Relaxed structures: Im-3m Fe(110) on P213 RuSi(110)

6 cells of Fe(110) on 1 of RuSi(110), with [1-1-1] along [001]; the film is strained by −4.9% and −4.9% in the plane and +5.4% along its normal. The learned potential PET-MAD placed the film on the substrate, for up to three pairs of terminations. DFT then relaxed up to 6 Å on each side of the interface, with the rest of the substrate held and the rest of the film rigid, and the same atoms of each slab alone.

The interface (Fe36Ru28Si28), relaxed in r2SCAN+rVV10:
92
Lattice="4.7012 0 0 0 6.6485 0 0 0 48" pbc="T T F"
Si 2.843 3.233 6.637
Ru 0.525 2.634 7.16
Si 1.895 0.644 7.309
Ru 4.219 0.105 7.907
Ru 1.905 4.997 8.032
Si 4.315 4.452 8.574
Ru 2.921 2.418 8.847
Si 0.439 1.733 9.375
Si 2.789 6.608 9.823
Si 1.956 3.952 10.415
Ru 0.545 5.855 10.419
Ru 4.146 3.335 11.231
Ru 1.799 1.663 11.306
Si 4.288 1.078 12.078
Ru 2.915 5.785 12.078
Si 0.413 4.986 12.662
Si 2.763 3.324 13.156
Si 1.938 0.584 13.74
Ru 0.565 2.525 13.74
Ru 4.136 0 14.539
Ru 1.786 4.986 14.603
Ru 2.915 2.461 15.402
Si 4.288 4.403 15.402
Si 0.413 1.662 15.986
Si 2.763 0 16.48
Si 1.938 3.908 17.064
Ru 0.565 5.85 17.064
Ru 1.786 1.662 17.928
Ru 4.136 3.324 17.863
Si 4.288 1.078 18.726
Ru 2.915 5.785 18.726
Si 0.413 4.986 19.31
Si 2.763 3.324 19.805
Si 1.938 0.584 20.388
Ru 0.565 2.525 20.388
Ru 4.136 0 21.187
Ru 1.786 4.986 21.252
Ru 2.915 2.461 22.051
Si 4.288 4.403 22.051
Si 0.413 1.662 22.634
Si 2.763 0 23.129
Si 1.938 3.908 23.713
Ru 0.565 5.85 23.713
Ru 1.795 1.649 24.543
Ru 4.141 3.341 24.473
Si 4.281 1.051 25.332
Ru 2.895 5.772 25.406
Si 0.424 5.02 26.009
Si 2.774 3.34 26.403
Ru 0.571 2.535 26.897
Si 1.916 0.493 27.161
Ru 4.161 6.617 27.905
Ru 1.806 4.893 27.992
Ru 2.875 2.353 28.612
Si 4.253 4.354 28.637
Si 0.541 1.792 29.023
Fe 0.52 5.58 30.542
Fe 2.865 5.557 30.482
Fe 1.337 3.388 30.661
Fe 1.997 1.091 30.775
Fe 3.692 3.339 30.783
Fe 4.306 1.055 30.85
Fe 2.065 4.438 32.735
Fe 0.488 2.219 32.822
Fe 2.832 2.211 32.826
Fe 4.424 4.438 32.779
Fe 1.242 6.63 32.788
Fe 3.587 6.617 32.795
Fe 2.041 1.091 34.886
Fe 4.391 1.092 34.887
Fe 1.272 3.317 34.875
Fe 3.622 3.315 34.881
Fe 0.476 5.527 34.875
Fe 2.824 5.521 34.871
Fe 0.479 2.2 36.969
Fe 2.829 2.2 36.969
Fe 2.046 4.417 36.969
Fe 4.397 4.417 36.969
Fe 1.263 6.633 36.969
Fe 3.613 6.633 36.969
Fe 2.046 1.092 39.097
Fe 4.397 1.092 39.097
Fe 1.263 3.308 39.097
Fe 3.613 3.308 39.097
Fe 0.479 5.525 39.097
Fe 2.829 5.525 39.097
Fe 0.479 2.2 41.225
Fe 2.829 2.2 41.225
Fe 2.046 4.417 41.225
Fe 4.397 4.417 41.225
Fe 1.263 6.633 41.225
Fe 3.613 6.633 41.225

The strained slab of Im-3m Fe(110) alone (Fe36), relaxed in r2SCAN+rVV10:
36
Lattice="4.7012 0 0 0 6.6485 0 0 0 24" pbc="T T F"
Fe 2.034 1.066 6.759
Fe 4.384 1.066 6.759
Fe 1.25 3.283 6.759
Fe 3.601 3.283 6.759
Fe 0.467 5.499 6.759
Fe 2.817 5.499 6.759
Fe 0.467 2.175 8.851
Fe 2.817 2.175 8.851
Fe 2.034 4.391 8.851
Fe 4.384 4.391 8.851
Fe 1.25 6.607 8.851
Fe 3.601 6.607 8.851
Fe 2.034 1.067 10.955
Fe 4.384 1.067 10.955
Fe 1.25 3.283 10.955
Fe 3.601 3.283 10.955
Fe 0.466 5.499 10.955
Fe 2.817 5.499 10.955
Fe 0.466 2.175 13.064
Fe 2.817 2.175 13.064
Fe 2.033 4.391 13.064
Fe 4.384 4.391 13.064
Fe 1.25 6.607 13.064
Fe 3.6 6.607 13.064
Fe 2.033 1.067 15.192
Fe 4.384 1.067 15.192
Fe 1.25 3.283 15.192
Fe 3.6 3.283 15.192
Fe 0.466 5.499 15.192
Fe 2.817 5.499 15.192
Fe 0.466 2.175 17.321
Fe 2.817 2.175 17.321
Fe 2.033 4.391 17.321
Fe 4.384 4.391 17.321
Fe 1.25 6.607 17.321
Fe 3.6 6.607 17.321
